Relaxed surfaces of Al10Mn7Pb2 (P4/nmm)

Miller indices refer to the conventional cell with roughly a = 3.9 Å, c = 40.1 Å. A slab's termination, or an adsorbate's site, needn't be the most stable one. Unless it was free, the lattice is the bulk crystal's, which may come from another functional.

A (001) slab (20 Al, 14 Mn and 4 Pb atoms, net moment 0.2 μB), relaxed in RPBE with the first 33 atoms held:
38
Lattice="3.9048 0 0 0 3.9048 0 0 0 53.1192" pbc="T T F"
Pb 1.952 0 11.769
Al 0 0 14.226
Al 1.952 1.952 14.226
Mn 1.952 0 15.95
Mn 0 1.952 15.963
Al 0 0 17.719
Al 1.952 1.952 17.719
Mn 1.952 0 19.515
Mn 0 1.952 19.489
Al 0 0 21.275
Al 1.952 1.952 21.275
Mn 1.952 0 23.264
Al 0 1.952 23.282
Al 0 0 25.281
Al 1.952 1.952 25.281
Mn 1.952 0 27.07
Mn 0 1.952 27.052
Al 0 0 28.839
Al 1.952 1.952 28.839
Mn 1.952 0 30.626
Mn 0 1.952 30.608
Al 0 0 32.397
Al 1.952 1.952 32.397
Al 1.952 0 34.396
Mn 0 1.952 34.414
Al 0 0 36.403
Al 1.952 1.952 36.403
Mn 1.952 0 38.189
Mn 0 1.952 38.163
Al 0 0 39.959
Al 1.952 1.952 39.959
Mn 1.952 0 41.715
Mn 0 1.952 41.728
Pb 1.952 0 7.199
Pb 0 1.952 9.272
Al 0 0 43.487
Al 1.952 1.952 43.487
Pb 0 1.952 45.864

A (001) slab with Cl added as an adsorbate (40 Al, 1 Cl, 28 Mn and 8 Pb atoms, net moment 0.4 μB), relaxed in RPBE with the first 72 atoms held:
77
Lattice="3.9048 3.9048 0 -3.9048 3.9048 0 0 0 53.1192" pbc="T T F"
Pb 0 1.952 6.005
Pb 0 5.857 6.005
Al 0 0 8.382
Al -1.952 1.952 8.382
Al 1.952 1.952 8.382
Al 0 3.905 8.382
Mn 0 1.952 10.141
Mn 0 5.857 10.141
Mn -1.952 3.905 10.154
Mn 1.952 3.905 10.154
Al 0 0 11.91
Al -1.952 1.952 11.91
Al 1.952 1.952 11.91
Al 0 3.905 11.91
Mn 0 1.952 13.706
Mn -1.952 3.905 13.68
Mn 1.952 3.905 13.68
Mn 0 5.857 13.706
Al 0 0 15.466
Al -1.952 1.952 15.466
Al 1.952 1.952 15.466
Al 0 3.905 15.466
Mn 0 1.952 17.455
Al -1.952 3.905 17.473
Al 1.952 3.905 17.473
Mn 0 5.857 17.455
Al 0 0 19.472
Al -1.952 1.952 19.472
Al 1.952 1.952 19.472
Al 0 3.905 19.472
Mn -1.952 3.905 21.243
Mn 1.952 3.905 21.243
Mn 0 1.952 21.261
Mn 0 5.857 21.261
Al 0 0 23.03
Al -1.952 1.952 23.03
Al 1.952 1.952 23.03
Al 0 3.905 23.03
Mn 0 1.952 24.817
Mn -1.952 3.905 24.799
Mn 1.952 3.905 24.799
Mn 0 5.857 24.817
Al 0 0 26.588
Al -1.952 1.952 26.588
Al 1.952 1.952 26.588
Al 0 3.905 26.588
Al 0 1.952 28.587
Mn -1.952 3.905 28.605
Mn 1.952 3.905 28.605
Al 0 5.857 28.587
Al 0 0 30.594
Al -1.952 1.952 30.594
Al 1.952 1.952 30.594
Al 0 3.905 30.594
Mn 0 1.952 32.38
Mn -1.952 3.905 32.354
Mn 1.952 3.905 32.354
Mn 0 5.857 32.38
Al 0 0 34.15
Al -1.952 1.952 34.15
Al 1.952 1.952 34.15
Al 0 3.905 34.15
Mn 0 1.952 35.906
Mn -1.952 3.905 35.919
Mn 1.952 3.905 35.919
Mn 0 5.857 35.906
Al 0 0 37.643
Al -1.952 1.952 37.643
Al 1.952 1.952 37.643
Al 0 3.905 37.643
Pb -1.952 3.905 40.1
Pb 1.952 3.905 40.1
Pb 0 1.958 42.341
Pb 0 5.855 42.577
Pb -1.952 3.904 44.68
Pb 1.952 3.904 44.68
Cl 0 1.969 46.269

A (001) slab with Cl added as an adsorbate (40 Al, 1 Cl, 28 Mn and 8 Pb atoms, net moment 0.2 μB), relaxed in RPBE with the first 70 atoms held:
77
Lattice="3.9048 3.9048 0 -3.9048 3.9048 0 0 0 53.1192" pbc="T T F"
Pb -1.952 3.905 5.949
Pb 1.952 3.905 5.949
Pb 0 1.952 8.022
Pb 0 5.857 8.022
Pb -1.952 3.905 10.519
Pb 1.952 3.905 10.519
Al 0 0 12.976
Al -1.952 1.952 12.976
Al 1.952 1.952 12.976
Al 0 3.905 12.976
Mn 0 1.952 14.713
Mn -1.952 3.905 14.7
Mn 1.952 3.905 14.7
Mn 0 5.857 14.713
Al 0 0 16.469
Al -1.952 1.952 16.469
Al 1.952 1.952 16.469
Al 0 3.905 16.469
Mn 0 1.952 18.239
Mn 0 5.857 18.239
Mn -1.952 3.905 18.265
Mn 1.952 3.905 18.265
Al 0 0 20.025
Al -1.952 1.952 20.025
Al 1.952 1.952 20.025
Al 0 3.905 20.025
Al 0 1.952 22.032
Mn -1.952 3.905 22.014
Mn 1.952 3.905 22.014
Al 0 5.857 22.032
Al 0 0 24.031
Al -1.952 1.952 24.031
Al 1.952 1.952 24.031
Al 0 3.905 24.031
Mn 0 1.952 25.802
Mn -1.952 3.905 25.82
Mn 1.952 3.905 25.82
Mn 0 5.857 25.802
Al 0 0 27.589
Al -1.952 1.952 27.589
Al 1.952 1.952 27.589
Al 0 3.905 27.589
Mn 0 1.952 29.358
Mn -1.952 3.905 29.376
Mn 1.952 3.905 29.376
Mn 0 5.857 29.358
Al 0 0 31.147
Al -1.952 1.952 31.147
Al 1.952 1.952 31.147
Al 0 3.905 31.147
Al -1.952 3.905 33.146
Al 1.952 3.905 33.146
Mn 0 1.952 33.164
Mn 0 5.857 33.164
Al 0 0 35.153
Al -1.952 1.952 35.153
Al 1.952 1.952 35.153
Al 0 3.905 35.153
Mn 0 1.952 36.913
Mn -1.952 3.905 36.939
Mn 1.952 3.905 36.939
Mn 0 5.857 36.913
Al 0 0 38.709
Al -1.952 1.952 38.709
Al 1.952 1.952 38.709
Al 0 3.905 38.709
Mn 0 1.952 40.478
Mn -1.952 3.905 40.465
Mn 1.952 3.905 40.465
Mn 0 5.857 40.478
Al 1.952 1.955 42.234
Al 0.003 3.905 42.234
Al 3.902 3.905 42.234
Al 1.952 5.855 42.234
Pb 0 1.952 44.749
Pb 0 5.857 44.749
Cl -1.952 3.905 46.348

A (001) slab (40 Al, 28 Mn and 8 Pb atoms, net moment 0.5 μB), relaxed in RPBE with the first 72 atoms held:
76
Lattice="3.9048 3.9048 0 -3.9048 3.9048 0 0 0 53.1192" pbc="T T F"
Pb 0 1.952 6.005
Pb 0 5.857 6.005
Al 0 0 8.382
Al -1.952 1.952 8.382
Al 1.952 1.952 8.382
Al 0 3.905 8.382
Mn 0 1.952 10.141
Mn 0 5.857 10.141
Mn -1.952 3.905 10.154
Mn 1.952 3.905 10.154
Al 0 0 11.91
Al -1.952 1.952 11.91
Al 1.952 1.952 11.91
Al 0 3.905 11.91
Mn 0 1.952 13.706
Mn -1.952 3.905 13.68
Mn 1.952 3.905 13.68
Mn 0 5.857 13.706
Al 0 0 15.466
Al -1.952 1.952 15.466
Al 1.952 1.952 15.466
Al 0 3.905 15.466
Mn 0 1.952 17.455
Al -1.952 3.905 17.473
Al 1.952 3.905 17.473
Mn 0 5.857 17.455
Al 0 0 19.472
Al -1.952 1.952 19.472
Al 1.952 1.952 19.472
Al 0 3.905 19.472
Mn -1.952 3.905 21.243
Mn 1.952 3.905 21.243
Mn 0 1.952 21.261
Mn 0 5.857 21.261
Al 0 0 23.03
Al -1.952 1.952 23.03
Al 1.952 1.952 23.03
Al 0 3.905 23.03
Mn 0 1.952 24.817
Mn -1.952 3.905 24.799
Mn 1.952 3.905 24.799
Mn 0 5.857 24.817
Al 0 0 26.588
Al -1.952 1.952 26.588
Al 1.952 1.952 26.588
Al 0 3.905 26.588
Al 0 1.952 28.587
Mn -1.952 3.905 28.605
Mn 1.952 3.905 28.605
Al 0 5.857 28.587
Al 0 0 30.594
Al -1.952 1.952 30.594
Al 1.952 1.952 30.594
Al 0 3.905 30.594
Mn 0 1.952 32.38
Mn -1.952 3.905 32.354
Mn 1.952 3.905 32.354
Mn 0 5.857 32.38
Al 0 0 34.15
Al -1.952 1.952 34.15
Al 1.952 1.952 34.15
Al 0 3.905 34.15
Mn 0 1.952 35.906
Mn -1.952 3.905 35.919
Mn 1.952 3.905 35.919
Mn 0 5.857 35.906
Al 0 0 37.643
Al -1.952 1.952 37.643
Al 1.952 1.952 37.643
Al 0 3.905 37.643
Pb -1.952 3.905 40.1
Pb 1.952 3.905 40.1
Pb 0 1.954 42.608
Pb 0 5.857 42.588
Pb -1.953 3.905 44.683
Pb 1.953 3.905 44.683
